Relaxed point defects in Al2MgGeAs4 (I-42m)

Each is one defect in a periodic cell, named by the atoms that it adds and removes. Nearby atoms may have rearranged, and its site needn't be the most stable one. Unless it was free, the lattice is the bulk crystal's, which may come from another functional.

One interstitial H atom (Al12As24Ge6HMg6, charge +1), loosely relaxed in r2SCAN+rVV10:
49
Lattice="2.8934 -8.6801 -5.617 2.8934 8.6801 -5.617 8.6801 -2.8934 5.617" pbc="T T T"
Al 5.768 -2.903 -8.426
As 6.943 1.258 -7.163
As 7.141 -4.415 -7.068
As 4.347 -1.412 -7.084
As 10.165 -1.401 -7.042
As 4.381 4.426 -7.035
H 7.396 2.282 -6.172
Ge 5.754 -5.793 -5.628
Mg 8.639 -2.914 -5.613
Ge 5.659 -0.081 -5.551
As 7.155 -7.147 -4.176
As 4.388 -4.409 -4.173
As 10.179 -4.406 -4.194
As 7.139 -1.394 -4.169
As 12.929 -1.407 -4.203
As 4.355 1.39 -4.158
As 7.13 4.417 -4.156
As 4.389 7.182 -4.151
As 10.211 1.324 -4.145
Al 2.779 -5.719 -2.885
Al 5.851 -8.691 -2.819
Al 8.69 -5.787 -2.827
Al 5.742 -2.885 -2.8
Al 11.536 -2.891 -2.816
Al 2.851 -0.001 -2.799
Al 8.639 -0.004 -2.799
Al 5.766 2.878 -2.794
Al 11.567 2.894 -2.799
Al 8.668 5.798 -2.801
As 10.041 -7.309 -1.46
As 7.327 -4.234 -1.503
As 10.052 -1.495 -1.454
As 10.042 4.267 -1.46
As 4.258 -1.491 -1.442
As 1.475 1.51 -1.448
As 7.278 1.51 -1.444
Ge 8.675 -8.697 -0.021
Mg 11.536 -5.809 0
Ge 2.888 -2.866 0.002
Ge 8.685 -2.873 -0.005
Mg 5.773 0.006 0.009
Mg 11.544 0.01 0
Ge 8.667 2.892 -0.008
Mg 11.563 5.766 -0.016
Mg 6.085 -5.545 0.238
As 10.043 -4.281 1.435
As 7.28 -1.514 1.435
As 10.042 1.516 1.439
Al 8.663 -0.001 2.798

One interstitial H atom (Al12As24Ge6HMg6, charge -1), loosely relaxed in r2SCAN+rVV10:
49
Lattice="2.8934 -8.6801 -5.617 2.8934 8.6801 -5.617 8.6801 -2.8934 5.617" pbc="T T T"
Al 5.79 -2.901 -8.436
Al 8.639 -0.011 -8.413
Al 5.79 2.898 -8.41
As 7.17 -4.402 -7.059
As 10.19 -1.385 -7.073
As 4.416 -1.398 -7.049
As 7.164 1.381 -7.03
As 4.421 4.422 -7.046
Ge 5.697 -5.78 -5.669
Mg 2.932 -2.875 -5.551
Mg 8.683 -2.899 -5.607
Ge 5.786 -0.004 -5.585
Ge 11.548 -0.032 -5.551
Mg 2.904 2.892 -5.607
As 7.022 -7.183 -4.211
As 10.234 -4.401 -4.201
As 7.175 -1.392 -4.153
As 4.396 1.375 -4.155
As 7.176 4.388 -4.195
As 4.383 7.174 -4.192
As 4.413 -4.392 -4.137
As 12.967 -1.408 -4.144
As 10.173 1.382 -4.144
Al 8.891 -6.093 -3.03
Al 11.58 -2.91 -2.787
Al 8.672 -0.001 -2.785
Al 5.787 2.896 -2.817
Al 8.676 5.769 -2.826
Al 5.824 -2.913 -2.745
Al 2.866 0.042 -2.747
As 7.426 -4.387 -1.591
As 1.397 1.645 -1.591
As 7.327 1.552 -1.457
As 10.114 4.316 -1.482
As 10.071 -1.519 -1.434
As 4.335 -1.443 -1.399
As 10.052 -7.297 -1.248
Mg 5.856 -5.752 -0.055
Ge 8.69 -2.981 -0.053
Mg 0.051 0.074 -0.057
Ge 2.93 -2.855 0
Ge 8.746 2.947 -0.044
Mg 5.889 0.129 0.143
As 7.277 -1.63 1.371
As 10.07 1.533 1.411
As 10.1 -4.264 1.457
H 7.052 1.268 1.633
Al 8.359 0.223 2.583
Al 8.71 -5.782 2.796

One interstitial H atom (Al12As24Ge6HMg6, atomic moments summing to 0.4 μB), loosely relaxed in r2SCAN+rVV10:
49
Lattice="2.8934 -8.6801 -5.617 2.8934 8.6801 -5.617 8.6801 -2.8934 5.617" pbc="T T T"
Al 5.76 -2.884 -8.414
As 6.95 1.255 -7.237
As 7.14 -4.407 -7.08
As 4.327 -1.423 -7.061
As 10.161 -1.396 -7.042
As 4.382 4.408 -7.033
H 7.386 2.235 -6.175
Ge 5.752 -5.792 -5.63
Mg 8.635 -2.912 -5.617
Ge 5.676 -0.066 -5.555
As 7.176 -7.153 -4.192
As 4.393 -4.387 -4.181
As 10.178 -4.397 -4.194
As 7.156 -1.407 -4.16
As 12.936 -1.401 -4.193
As 10.205 1.327 -4.143
As 4.345 1.397 -4.14
As 7.127 4.415 -4.142
As 4.379 7.201 -4.127
Al 2.8 -5.704 -2.898
Al 5.859 -8.676 -2.829
Al 8.691 -5.785 -2.83
Al 5.761 -2.883 -2.808
Al 11.551 -2.894 -2.813
Al 2.851 0.008 -2.8
Al 8.643 -0.012 -2.799
Al 5.76 2.879 -2.792
Al 11.567 2.884 -2.792
Al 8.665 5.797 -2.799
As 10.045 -7.301 -1.47
As 7.317 -4.253 -1.49
As 4.265 -1.492 -1.481
As 10.064 -1.495 -1.465
As 10.047 4.268 -1.46
As 1.456 1.497 -1.443
As 7.278 1.505 -1.443
Ge 8.679 -8.69 -0.017
Mg 11.524 -5.804 0.016
Ge 2.888 -2.852 0.005
Ge 8.687 -2.873 -0.004
Mg 5.77 -0.008 -0.01
Mg 11.55 0.004 0.009
Ge 8.668 2.892 0
Mg 11.556 5.765 0.003
Mg 6.051 -5.559 0.241
As 7.273 -1.514 1.435
As 10.049 1.516 1.444
As 10.034 -4.282 1.452
Al 8.662 -0.001 2.797
